Relaxed structures from a DFT study of Ti substituting for Al at the Σ9 (221)[1-10] symmetric tilt grain boundary in CsCl-type NiAl

They can include metastable forms and reference structures, such as a clean host or a free molecule. Learned potentials proposed many of the starting structures, and made any amorphous part.

A periodic cell (Al83Ni84Ti), relaxed in r2SCAN with the first 21 atoms held:
168
Lattice="6.075 6.075 0 -6.075 6.075 0 0 0 27.7289" pbc="T T T"
Al -4.05 4.291 0.31
Al 0 4.291 0.31
Al 4.05 4.291 0.31
Ni 0 2.107 1.282
Ni -4.05 6.519 1.345
Ni 0 6.519 1.345
Ni 4.05 6.519 1.345
Ni -2.025 8.182 1.282
Ni 2.025 8.182 1.282
Ni -2.025 4.365 26.165
Ni 2.025 4.366 26.165
Ni 0 10.44 26.165
Ni -4.05 5.968 26.339
Ni 0 5.968 26.339
Ni 4.05 5.968 26.339
Al -2.025 2.268 27.45
Al 2.025 2.268 27.45
Al 0 8.343 27.45
Al 0 0.327 27.491
Al -2.025 6.402 27.491
Al 2.025 6.402 27.491
Al -2.024 5.587 2.283
Al 2.024 5.587 2.283
Al 0 11.664 2.282
Al -2.026 2.74 2.741
Al 2.025 2.74 2.741
Ni -4.053 4.206 2.737
Ni -0.002 4.206 2.739
Ni 4.049 4.206 2.737
Al -0.001 8.814 2.74
Ni -0.001 1.597 3.662
Ni -2.025 7.668 3.66
Ni 2.022 7.668 3.66
Al -4.05 6.267 4.002
Al -0.001 6.264 4.009
Al 4.049 6.267 4.002
Ni -2.027 4.816 4.534
Ni 2.024 4.817 4.534
Ni -0.002 10.891 4.53
Al -0.001 3.529 5.041
Al -2.026 9.602 5.035
Al 2.024 9.602 5.035
Ni -2.027 2.172 5.435
Ni 2.025 2.172 5.436
Ni -0.001 8.248 5.437
Al -0.001 0.812 5.953
Al -2.024 6.884 5.954
Al 2.022 6.884 5.954
Ni -0.001 5.549 6.423
Ni -4.049 5.55 6.4
Ni 4.048 5.551 6.4
Al -2.027 4.194 6.912
Al 2.024 4.194 6.912
Al -0.001 10.271 6.907
Ni -0.002 2.841 7.403
Ni -2.028 8.914 7.392
Ni 2.024 8.914 7.392
Al -4.05 7.578 7.835
Al -0.002 7.583 7.845
Al 4.047 7.578 7.835
Ni -0.001 0.15 8.358
Ni -2.023 6.224 8.363
Ni 2.021 6.224 8.363
Al -4.051 4.875 8.778
Al -0.002 4.878 8.797
Al 4.046 4.875 8.779
Ni -2.027 3.553 9.298
Ni 2.024 3.553 9.298
Ni -0.002 9.645 9.292
Al -0.002 2.125 9.774
Al -2.022 8.221 9.773
Al 2.017 8.221 9.773
Ni -4.033 6.86 10.152
Ni -0.002 6.867 10.181
Ni 4.029 6.861 10.153
Al -2.019 5.597 10.885
Al 2.015 5.597 10.884
Al -0.003 11.685 10.875
Ni -4.033 4.145 11.079
Ni -0.001 4.101 11.075
Ni 4.03 4.144 11.079
Al -2.028 2.813 11.642
Al 2.023 2.813 11.642
Al -0.003 8.946 11.607
Ni -0.002 1.734 12.302
Ni -1.999 7.812 12.322
Ni 1.994 7.811 12.321
Ni -4.06 6.214 12.466
Ni -0.003 6.157 12.473
Ni 4.055 6.214 12.466
Al -0.003 3.815 13.582
Al -2.042 5.773 13.635
Al 2.036 5.772 13.634
Al -2.032 9.924 13.569
Al 2.026 9.923 13.569
Al -0.003 11.856 13.631
Ti -0.003 7.908 14.149
Al -4.001 7.882 14.185
Al 3.994 7.881 14.184
Ni -2.011 3.991 15.153
Ni 2.006 3.991 15.154
Ni -4.062 5.647 15.215
Ni 4.056 5.647 15.215
Ni -0.003 5.65 15.21
Ni -0.003 10.07 15.16
Al -2.032 6.592 16.141
Al 2.027 6.591 16.141
Al -0.002 0.515 16.163
Al -0.002 3.351 16.631
Ni -0.001 7.948 16.618
Ni -4.059 7.967 16.617
Ni 4.057 7.967 16.617
Al -2.028 9.418 16.584
Al 2.025 9.418 16.583
Ni -2.037 4.508 17.527
Ni 2.034 4.507 17.528
Ni -0.001 10.553 17.53
Al -4.059 5.9 17.87
Al -0.002 5.89 17.877
Al 4.055 5.899 17.87
Ni -0.002 1.297 18.411
Ni -2.029 7.335 18.41
Ni 2.025 7.336 18.41
Al -2.031 2.569 18.91
Al 2.027 2.569 18.91
Al -0.002 8.632 18.925
Ni -0.001 3.923 19.317
Ni -2.021 9.99 19.297
Ni 2.019 9.989 19.297
Al -2.033 5.277 19.827
Al 2.03 5.277 19.827
Al -0.002 11.357 19.817
Ni -4.056 6.62 20.279
Ni -0.002 6.606 20.279
Ni 4.053 6.62 20.278
Al -0.002 1.901 20.787
Al -2.026 7.972 20.785
Al 2.022 7.972 20.785
Ni -2.03 3.251 21.272
Ni 2.025 3.25 21.272
Ni -0.002 9.328 21.272
Al -4.054 4.587 21.706
Al -0.002 4.586 21.713
Al 4.049 4.587 21.706
Ni -2.03 5.943 22.231
Ni 2.023 5.943 22.231
Ni -0.003 12.02 22.228
Al -4.052 7.294 22.659
Al -0.002 7.293 22.658
Al 4.047 7.294 22.659
Ni -0.002 2.535 23.175
Ni -2.027 8.61 23.173
Ni 2.022 8.611 23.173
Al -2.028 3.952 23.647
Al 2.024 3.952 23.647
Al -0.002 10.027 23.646
Ni -4.053 5.306 24.026
Ni -0.003 5.306 24.028
Ni 4.048 5.307 24.026
Al -0.001 0.494 24.747
Al -2.027 6.57 24.747
Al 2.023 6.57 24.747
Ni -4.053 8.038 24.964
Ni -0.003 8.037 24.964
Ni 4.047 8.037 24.964
Al -0.001 3.271 25.513
Al -2.026 9.347 25.512
Al 2.024 9.346 25.512

A slab (Al83Ni84Ti), relaxed in r2SCAN with the first 21 atoms held:
168
Lattice="6.075 6.075 0 -6.075 6.075 0 0 0 39.63" pbc="T T F"
Ni -2.024 4.349 16.581
Ni 2.026 4.349 16.581
Ni 0.001 10.424 16.581
Ni -4.049 5.957 16.733
Ni 0.001 5.957 16.733
Ni 4.051 5.957 16.733
Al -2.024 2.251 17.849
Al 2.026 2.251 17.849
Al 0.001 8.326 17.849
Al 0.001 0.313 17.891
Al -2.024 6.388 17.891
Al 2.026 6.388 17.891
Al -4.049 4.27 18.435
Al 0.001 4.27 18.435
Al 4.051 4.27 18.435
Ni 0.001 2.087 19.417
Ni -2.024 8.162 19.417
Ni 2.026 8.162 19.417
Ni -4.049 6.499 19.472
Ni 0.001 6.499 19.472
Ni 4.051 6.499 19.472
Al 0.002 0.61 6.496
Al -2.022 6.685 6.496
Al 2.027 6.685 6.496
Ni -4.047 8.02 7.014
Ni 0.003 8.02 7.014
Ni 4.053 8.02 7.014
Al 0.002 3.304 7.236
Al -2.023 9.379 7.236
Al 2.027 9.379 7.236
Ni -2.023 4.577 7.86
Ni 2.027 4.577 7.86
Ni 0.002 10.652 7.86
Al -4.048 5.936 8.208
Al 0.002 5.936 8.208
Al 4.051 5.936 8.208
Ni 0.002 1.225 8.837
Ni -2.023 7.3 8.837
Ni 2.027 7.3 8.837
Al -2.024 2.574 9.283
Al 2.026 2.574 9.283
Al 0.001 8.649 9.283
Ni 0.001 3.94 9.694
Ni -2.024 10.015 9.694
Ni 2.026 10.015 9.694
Al -2.024 5.277 10.21
Al 2.026 5.277 10.21
Al 0.001 11.352 10.21
Ni -4.049 6.618 10.672
Ni 0.001 6.618 10.672
Ni 4.051 6.618 10.672
Al 0.001 1.907 11.177
Al -2.024 7.982 11.177
Al 2.026 7.982 11.177
Ni -2.025 3.257 11.645
Ni 2.025 3.257 11.645
Ni 0 9.332 11.645
Al -4.049 4.591 12.102
Al 0 4.591 12.102
Al 4.051 4.59 12.102
Ni -2.025 5.954 12.623
Ni 2.024 5.953 12.623
Ni -0.001 12.028 12.623
Al -4.05 7.306 13.047
Al 0 7.306 13.047
Al 4.05 7.306 13.047
Ni 0 2.539 13.568
Ni -2.025 8.614 13.568
Ni 2.025 8.614 13.568
Al -2.025 3.953 14.038
Al 2.025 3.953 14.038
Al 0 10.028 14.038
Ni -4.051 5.316 14.409
Ni -0.001 5.316 14.409
Ni 4.049 5.316 14.409
Al 0 0.491 15.147
Al -2.025 6.566 15.147
Al 2.025 6.566 15.147
Ni -4.051 8.033 15.359
Ni -0.001 8.033 15.359
Ni 4.049 8.033 15.359
Al 0.001 3.279 15.898
Al -2.024 9.354 15.898
Al 2.026 9.354 15.898
Al -2.025 5.57 20.413
Al 2.026 5.572 20.411
Al 0.002 11.645 20.413
Al -2.024 2.72 20.875
Al 2.025 2.72 20.874
Ni -4.051 4.188 20.869
Ni 0 4.189 20.867
Ni 4.049 4.189 20.867
Al 0 8.796 20.874
Ni 0.002 1.575 21.797
Ni -2.027 7.65 21.797
Ni 2.025 7.653 21.797
Al -4.05 6.246 22.139
Al -0.001 6.249 22.134
Al 4.051 6.249 22.134
Ni -2.026 4.798 22.664
Ni 2.025 4.8 22.659
Ni 0.001 10.873 22.664
Al -0.001 3.511 23.167
Al -2.025 9.586 23.166
Al 2.025 9.585 23.174
Ni -2.023 2.151 23.575
Ni 2.024 2.153 23.577
Ni -0.004 8.226 23.575
Al 0.002 0.789 24.093
Al -2.029 6.864 24.093
Al 2.024 6.867 24.089
Ni -4.051 5.529 24.548
Ni -0.003 5.534 24.533
Ni 4.051 5.534 24.532
Al -2.027 4.175 25.046
Al 2.023 4.183 25.036
Al -0.001 10.25 25.046
Ni 0.004 2.824 25.522
Ni -2.033 8.899 25.521
Ni 2.024 8.891 25.536
Al -4.052 7.559 25.986
Al -0.008 7.559 25.978
Al 4.054 7.558 25.978
Ni 0.006 0.121 26.506
Ni -2.033 6.196 26.506
Ni 2.023 6.207 26.496
Al -4.052 4.849 26.925
Al -0.006 4.858 26.91
Al 4.051 4.858 26.91
Ni -2.023 3.542 27.432
Ni 2.023 3.568 27.412
Ni -0.005 9.617 27.432
Al 0.002 2.122 27.894
Al -2.031 8.197 27.893
Al 2.023 8.194 27.905
Ni -4.052 6.817 28.316
Ni -0.011 6.825 28.301
Ni 4.057 6.824 28.302
Al -2.032 5.571 29.099
Al 2.023 5.587 29.068
Al 0.004 11.646 29.099
Ni -4.051 4.112 29.249
Ni -0.001 4.131 29.214
Ni 4.049 4.131 29.214
Al 2.023 2.818 29.71
Al -2.017 2.793 29.759
Al -0.011 8.868 29.759
Ni 0.02 1.719 30.382
Ni -2.049 7.793 30.381
Ni 2.023 7.809 30.398
Ni -4.051 6.181 30.64
Ni -0.003 6.203 30.623
Ni 4.051 6.203 30.623
Al -0.005 3.801 31.665
Al -2.022 9.876 31.665
Ti 2.024 9.934 31.782
Al -2.02 6.013 31.983
Al 2.024 6.009 31.956
Al -0.007 12.088 31.983
Al -4.052 7.944 32.248
Al 0.002 7.886 32.318
Al 4.045 7.887 32.319
Ni -2.038 4.002 33.139
Ni 2.024 4.03 33.12
Ni 0.008 5.583 33.142
Ni 4.04 5.582 33.141
Ni 0.009 10.076 33.139
Ni -4.05 5.666 33.216

A slab (Al83Ni84Ti), relaxed in r2SCAN with the first 21 atoms held:
168
Lattice="6.075 6.075 0 -6.075 6.075 0 0 0 39.63" pbc="T T F"
Ni -2.024 4.349 16.581
Ni 2.026 4.349 16.581
Ni 0.001 10.424 16.581
Ni -4.049 5.957 16.733
Ni 0.001 5.957 16.733
Ni 4.051 5.957 16.733
Al -2.024 2.251 17.849
Al 2.026 2.251 17.849
Al 0.001 8.326 17.849
Al 0.001 0.313 17.891
Al -2.024 6.388 17.891
Al 2.026 6.388 17.891
Al -4.049 4.27 18.435
Al 0.001 4.27 18.435
Al 4.051 4.27 18.435
Ni 0.001 2.087 19.417
Ni -2.024 8.162 19.417
Ni 2.026 8.162 19.417
Ni -4.049 6.499 19.472
Ni 0.001 6.499 19.472
Ni 4.051 6.499 19.472
Al 0.003 0.609 6.497
Al -2.022 6.684 6.497
Al 2.028 6.684 6.497
Ni -4.047 8.02 7.014
Ni 0.003 8.02 7.014
Ni 4.053 8.02 7.014
Al 0.002 3.303 7.236
Al -2.023 9.378 7.236
Al 2.027 9.378 7.236
Ni -2.023 4.576 7.86
Ni 2.027 4.576 7.86
Ni 0.002 10.651 7.86
Al -4.048 5.935 8.209
Al 0.002 5.935 8.209
Al 4.051 5.935 8.209
Ni 0.002 1.224 8.837
Ni -2.023 7.299 8.837
Ni 2.027 7.299 8.837
Al -2.024 2.574 9.284
Al 2.026 2.574 9.283
Al 0.001 8.649 9.283
Ni 0.001 3.939 9.694
Ni -2.024 10.014 9.694
Ni 2.026 10.014 9.694
Al -2.024 5.276 10.211
Al 2.026 5.276 10.211
Al 0.001 11.351 10.211
Ni -4.049 6.618 10.672
Ni 0.001 6.618 10.672
Ni 4.051 6.617 10.672
Al 0.001 1.906 11.177
Al -2.024 7.981 11.177
Al 2.026 7.981 11.177
Ni -2.025 3.257 11.645
Ni 2.025 3.257 11.645
Ni 0 9.332 11.645
Al -4.049 4.59 12.103
Al 0 4.59 12.102
Al 4.051 4.59 12.102
Ni -2.026 5.953 12.623
Ni 2.024 5.953 12.623
Ni -0.001 12.028 12.624
Al -4.05 7.306 13.047
Al 0 7.306 13.047
Al 4.05 7.306 13.047
Ni 0 2.539 13.568
Ni -2.025 8.614 13.568
Ni 2.025 8.614 13.568
Al -2.025 3.952 14.038
Al 2.025 3.952 14.038
Al 0 10.027 14.038
Ni -4.051 5.315 14.409
Ni -0.001 5.315 14.409
Ni 4.049 5.315 14.409
Al 0 0.491 15.147
Al -2.025 6.566 15.147
Al 2.025 6.566 15.147
Ni -4.051 8.033 15.359
Ni -0.001 8.033 15.359
Ni 4.049 8.033 15.359
Al 0.001 3.279 15.898
Al -2.024 9.353 15.898
Al 2.026 9.354 15.898
Al -2.025 5.574 20.412
Al 2.026 5.574 20.412
Al 0 11.649 20.416
Al -2.026 2.721 20.872
Al 2.025 2.721 20.873
Ni -4.052 4.191 20.868
Ni -0.001 4.19 20.866
Ni 4.05 4.19 20.868
Al 0 8.797 20.873
Ni -0.001 1.581 21.799
Ni -2.026 7.654 21.798
Ni 2.024 7.654 21.797
Al -4.051 6.251 22.138
Al 0 6.251 22.134
Al 4.051 6.251 22.138
Ni -2.027 4.803 22.661
Ni 2.026 4.803 22.661
Ni -0.001 10.878 22.67
Al -0.001 3.518 23.165
Al -2.024 9.589 23.169
Al 2.022 9.589 23.168
Ni -2.024 2.159 23.572
Ni 2.021 2.159 23.572
Ni -0.002 8.226 23.575
Al -0.002 0.796 24.092
Al -2.031 6.868 24.089
Al 2.027 6.869 24.089
Ni -4.057 5.532 24.547
Ni -0.002 5.538 24.538
Ni 4.053 5.532 24.546
Al -2.03 4.184 25.042
Al 2.024 4.184 25.042
Al -0.003 10.247 25.058
Ni -0.003 2.841 25.52
Ni -2.034 8.896 25.516
Ni 2.028 8.897 25.516
Al -4.057 7.567 25.979
Al -0.003 7.566 25.981
Al 4.05 7.567 25.978
Ni -0.003 0.128 26.496
Ni -2.039 6.207 26.497
Ni 2.032 6.207 26.496
Al -4.063 4.851 26.93
Al -0.004 4.88 26.921
Al 4.054 4.851 26.929
Ni -2.018 3.567 27.424
Ni 2.01 3.566 27.425
Ni -0.005 9.599 27.49
Al -0.005 2.131 27.878
Al -2.028 8.205 27.894
Al 2.019 8.204 27.894
Ni -4.053 6.843 28.306
Ni 4.045 6.843 28.305
Ni -0.004 6.881 28.323
Al -0.004 11.657 29.024
Al -2.014 5.588 29.055
Al 2.006 5.589 29.055
Ni -4.029 4.1 29.241
Ni -0.004 4.13 29.227
Ni 4.022 4.1 29.241
Al -2.009 2.804 29.733
Al 2.001 2.804 29.734
Ti -0.004 8.943 29.947
Ni -0.004 1.686 30.354
Ni -2.086 7.743 30.359
Ni 2.078 7.743 30.36
Ni -4.069 6.122 30.616
Ni 4.061 6.122 30.615
Ni -0.003 6.227 30.63
Al -0.004 3.745 31.668
Al -2.096 9.791 31.722
Al 2.088 9.791 31.722
Al -2.028 5.928 31.939
Al 2.021 5.928 31.94
Al -0.003 12.004 31.909
Al -4.085 7.839 32.279
Al 4.077 7.839 32.279
Al -0.004 7.776 32.437
Ni -0.005 10.009 33
Ni -1.996 3.953 33.129
Ni 1.987 3.953 33.128
Ni -4.056 5.546 33.132
Ni 4.051 5.546 33.132
Ni -0.003 5.508 33.16

A slab (Al83Ni84Ti), relaxed in r2SCAN with the first 21 atoms held:
168
Lattice="6.075 6.075 0 -6.075 6.075 0 0 0 39.63" pbc="T T F"
Ni -2.024 4.349 16.581
Ni 2.026 4.349 16.581
Ni 0.001 10.424 16.581
Ni -4.049 5.957 16.733
Ni 0.001 5.957 16.733
Ni 4.051 5.957 16.733
Al -2.024 2.251 17.849
Al 2.026 2.251 17.849
Al 0.001 8.326 17.849
Al 0.001 0.313 17.891
Al -2.024 6.388 17.891
Al 2.026 6.388 17.891
Al -4.049 4.27 18.435
Al 0.001 4.27 18.435
Al 4.051 4.27 18.435
Ni 0.001 2.087 19.417
Ni -2.024 8.162 19.417
Ni 2.026 8.162 19.417
Ni -4.049 6.499 19.472
Ni 0.001 6.499 19.472
Ni 4.051 6.499 19.472
Al -0.037 0.63 6.457
Al -1.987 6.705 6.456
Al 2.025 6.686 6.485
Ni -4.049 8.027 6.958
Ni 0.004 8.015 7.014
Ni 4.048 8.015 7.012
Al 0.008 3.3 7.236
Al -2.032 9.376 7.236
Al 2.025 9.359 7.237
Ni 2.026 4.584 7.835
Ni -2.025 4.579 7.859
Ni 0 10.655 7.86
Ti -4.049 5.943 8.133
Al 0.004 5.94 8.217
Al 4.045 5.94 8.218
Ni -0.015 1.239 8.826
Ni -2.01 7.315 8.826
Ni 2.025 7.293 8.839
Al -2.034 2.584 9.288
Al 2.024 2.582 9.26
Al 0.009 8.66 9.289
Ni -0.005 3.945 9.688
Ni -2.02 10.02 9.689
Ni 2.026 10.011 9.704
Al -2.024 5.281 10.21
Al 2.024 5.27 10.208
Al -0.001 11.356 10.211
Ni -4.049 6.621 10.633
Ni 0.007 6.625 10.681
Ni 4.043 6.625 10.68
Al 0.002 1.908 11.171
Al -2.028 7.983 11.171
Al 2.025 7.977 11.183
Ni 2.025 3.255 11.641
Ni -2.028 3.253 11.658
Ni 0.001 9.328 11.659
Al -4.051 4.601 12.1
Al 0 4.59 12.099
Al 4.049 4.59 12.1
Ni -2.022 5.953 12.624
Ni 2.024 5.954 12.624
Ni -0.006 12.028 12.624
Al -4.051 7.305 13.039
Al -0.001 7.305 13.053
Al 4.05 7.305 13.053
Ni -0.001 2.539 13.569
Ni -2.025 8.613 13.569
Ni 2.024 8.62 13.57
Al -2.022 3.957 14.042
Al 2.025 3.951 14.034
Al -0.003 10.032 14.042
Ni -4.051 5.318 14.407
Ni 0.003 5.317 14.409
Ni 4.044 5.317 14.409
Al -0.002 0.491 15.147
Al -2.024 6.567 15.147
Al 2.025 6.567 15.15
Ni -4.051 8.031 15.353
Ni 0 8.036 15.36
Ni 4.048 8.036 15.36
Al 0.002 3.28 15.898
Al -2.026 9.354 15.898
Al 2.026 9.356 15.899
Al -2.024 5.569 20.412
Al 2.026 5.569 20.411
Al 0.001 11.644 20.412
Al -2.025 2.719 20.874
Al 2.025 2.719 20.874
Ni -4.051 4.188 20.867
Ni -0.001 4.188 20.867
Ni 4.049 4.188 20.867
Al 0 8.794 20.874
Ni -0.001 1.575 21.796
Ni -2.026 7.65 21.796
Ni 2.025 7.649 21.796
Al -4.05 6.247 22.136
Al 0 6.247 22.136
Al 4.05 6.247 22.136
Ni -2.025 4.797 22.662
Ni 2.025 4.797 22.662
Ni 0 10.872 22.662
Al 0 3.509 23.168
Al -2.025 9.584 23.168
Al 2.025 9.584 23.168
Ni -2.026 2.151 23.573
Ni 2.024 2.151 23.573
Ni -0.001 8.225 23.573
Al -0.001 0.789 24.091
Al -2.026 6.864 24.091
Al 2.024 6.864 24.091
Ni -4.051 5.529 24.539
Ni -0.001 5.53 24.539
Ni 4.049 5.53 24.539
Al -2.026 4.176 25.045
Al 2.024 4.176 25.045
Al -0.001 10.251 25.045
Ni -0.001 2.822 25.523
Ni -2.026 8.897 25.523
Ni 2.024 8.897 25.523
Al -4.052 7.558 25.977
Al -0.002 7.558 25.978
Al 4.048 7.558 25.978
Ni -0.001 0.125 26.5
Ni -2.026 6.2 26.5
Ni 2.024 6.2 26.5
Al -4.052 4.855 26.92
Al -0.002 4.855 26.92
Al 4.048 4.855 26.919
Ni -2.027 3.547 27.433
Ni 2.023 3.547 27.433
Ni -0.002 9.623 27.433
Al -0.003 2.121 27.891
Al -2.028 8.197 27.891
Al 2.022 8.196 27.891
Ni -4.052 6.827 28.305
Ni -0.002 6.828 28.305
Ni 4.048 6.827 28.304
Al -2.027 5.577 29.07
Al 2.023 5.578 29.07
Al -0.002 11.653 29.07
Ni -4.051 4.117 29.229
Ni -0.001 4.116 29.229
Ni 4.049 4.117 29.228
Al -2.027 2.796 29.748
Al 2.023 2.796 29.747
Al -0.002 8.872 29.747
Ni -0.002 1.71 30.377
Ni -2.026 7.784 30.374
Ni 2.022 7.785 30.375
Ni -4.05 6.186 30.624
Ni -0.001 6.185 30.624
Ni 4.049 6.186 30.624
Al -0.001 3.773 31.686
Al -2.026 9.847 31.685
Al 2.024 9.848 31.686
Al -2.026 5.977 31.946
Al 2.024 5.977 31.946
Al 0 12.051 31.945
Al -4.053 7.882 32.303
Al -0.001 7.882 32.302
Al 4.049 7.882 32.303
Ni -2.027 4.001 33.122
Ni 2.023 4.001 33.122
Ni -4.05 5.575 33.135
Ni 0 5.575 33.136
Ni 4.05 5.574 33.135
Ni -0.002 10.075 33.122

A slab (Al83Ni84Ti), relaxed in r2SCAN with the first 21 atoms held:
168
Lattice="6.075 6.075 0 -6.075 6.075 0 0 0 39.63" pbc="T T F"
Ni -2.024 4.349 16.581
Ni 2.026 4.349 16.581
Ni 0.001 10.424 16.581
Ni -4.049 5.957 16.733
Ni 0.001 5.957 16.733
Ni 4.051 5.957 16.733
Al -2.024 2.251 17.849
Al 2.026 2.251 17.849
Al 0.001 8.326 17.849
Al 0.001 0.313 17.891
Al -2.024 6.388 17.891
Al 2.026 6.388 17.891
Al -4.049 4.27 18.435
Al 0.001 4.27 18.435
Al 4.051 4.27 18.435
Ni 0.001 2.087 19.417
Ni -2.024 8.162 19.417
Ni 2.026 8.162 19.417
Ni -4.049 6.499 19.472
Ni 0.001 6.499 19.472
Ni 4.051 6.499 19.472
Al 0.003 0.609 6.497
Al -2.022 6.684 6.497
Al 2.028 6.684 6.497
Ni -4.047 8.02 7.014
Ni 0.003 8.02 7.014
Ni 4.053 8.02 7.014
Al 0.002 3.303 7.236
Al -2.023 9.378 7.236
Al 2.027 9.378 7.236
Ni -2.022 4.577 7.86
Ni 2.027 4.577 7.86
Ni 0.003 10.651 7.86
Al -4.048 5.935 8.209
Al 0.002 5.935 8.209
Al 4.052 5.935 8.209
Ni 0.002 1.224 8.837
Ni -2.023 7.299 8.837
Ni 2.027 7.299 8.837
Al -2.024 2.574 9.284
Al 2.026 2.574 9.284
Al 0.001 8.649 9.283
Ni 0.001 3.939 9.694
Ni -2.024 10.014 9.694
Ni 2.026 10.014 9.694
Al -2.024 5.276 10.211
Al 2.026 5.276 10.211
Al 0.001 11.351 10.211
Ni -4.049 6.618 10.672
Ni 0.001 6.618 10.672
Ni 4.051 6.618 10.672
Al 0.001 1.906 11.177
Al -2.024 7.981 11.177
Al 2.026 7.981 11.177
Ni -2.024 3.257 11.645
Ni 2.025 3.257 11.645
Ni 0 9.332 11.645
Al -4.05 4.59 12.102
Al 0.001 4.59 12.102
Al 4.051 4.59 12.102
Ni -2.025 5.953 12.624
Ni 2.024 5.953 12.624
Ni -0.001 12.028 12.624
Al -4.05 7.306 13.047
Al 0 7.306 13.047
Al 4.05 7.306 13.047
Ni 0 2.539 13.568
Ni -2.025 8.614 13.568
Ni 2.025 8.614 13.568
Al -2.025 3.952 14.038
Al 2.025 3.952 14.038
Al 0 10.027 14.038
Ni -4.051 5.315 14.409
Ni -0.001 5.315 14.409
Ni 4.049 5.315 14.409
Al 0 0.491 15.147
Al -2.025 6.566 15.147
Al 2.025 6.566 15.147
Ni -4.051 8.033 15.359
Ni -0.001 8.033 15.359
Ni 4.049 8.033 15.359
Al 0.001 3.278 15.898
Al -2.024 9.353 15.898
Al 2.026 9.353 15.898
Al -2.024 5.575 20.415
Al 2.025 5.575 20.415
Al 0.001 11.648 20.41
Al -2.026 2.723 20.872
Al 2.026 2.723 20.872
Ni -4.05 4.19 20.867
Ni -0.001 4.192 20.867
Ni 4.048 4.191 20.867
Al 0 8.795 20.873
Ni -0.001 1.583 21.793
Ni -2.026 7.654 21.801
Ni 2.025 7.655 21.801
Al -4.05 6.251 22.136
Al 0 6.25 22.139
Al 4.051 6.251 22.136
Ni -2.029 4.806 22.67
Ni 2.028 4.806 22.67
Ni 0 10.87 22.653
Al 0 3.516 23.164
Al -2.025 9.59 23.169
Al 2.024 9.59 23.169
Ni -2.029 2.159 23.571
Ni 2.027 2.159 23.571
Ni -0.001 8.228 23.573
Al -0.001 0.795 24.072
Al -2.025 6.867 24.097
Al 2.023 6.867 24.097
Ni -4.051 5.534 24.544
Ni -0.001 5.524 24.543
Ni 4.048 5.534 24.544
Al -0.001 10.254 25.035
Al -2.028 4.181 25.059
Al 2.025 4.181 25.059
Ni -0.002 2.826 25.503
Ni -2.023 8.904 25.521
Ni 2.02 8.904 25.521
Al -4.047 7.57 25.973
Al -0.002 7.552 25.977
Al 4.043 7.57 25.973
Ni -0.002 0.141 26.448
Ni -2.026 6.206 26.516
Ni 2.022 6.206 26.517
Al -4.051 4.856 26.936
Al -0.003 4.864 26.929
Al 4.045 4.856 26.936
Ni -0.003 9.608 27.404
Ni -2.034 3.551 27.463
Ni 2.028 3.55 27.464
Al -0.003 2.129 27.873
Al -2.023 8.224 27.889
Al 2.017 8.224 27.889
Ni -4.034 6.853 28.298
Ni -0.003 6.868 28.332
Ni 4.029 6.853 28.299
Al -0.003 11.669 28.867
Al -2.012 5.553 29.066
Al 2.006 5.553 29.066
Ni -0.001 4.089 29.216
Ni -4.068 4.128 29.305
Ni 4.065 4.128 29.305
Al -2.043 2.756 29.794
Al 2.038 2.756 29.794
Al -0.002 8.96 29.76
Ni -1.937 7.736 30.313
Ni 1.933 7.736 30.314
Ni -0.003 1.639 30.362
Ni -0.002 6.127 30.634
Ni -4.007 6.226 30.596
Ni 4.002 6.226 30.597
Al -0.002 3.806 31.62
Ti -0.002 11.523 31.583
Al -2.18 9.655 31.777
Al 2.175 9.656 31.776
Al -2.078 6.018 32.009
Al 2.074 6.019 32.01
Al -0.002 7.854 32.251
Al -1.67 1.7 32.372
Al 1.662 1.7 32.373
Ni -1.934 3.946 33.09
Ni 1.929 3.945 33.09
Ni -4.146 5.485 33.102
Ni 4.143 5.484 33.102
Ni -0.002 5.59 33.117
Ni -0.003 9.989 33.218
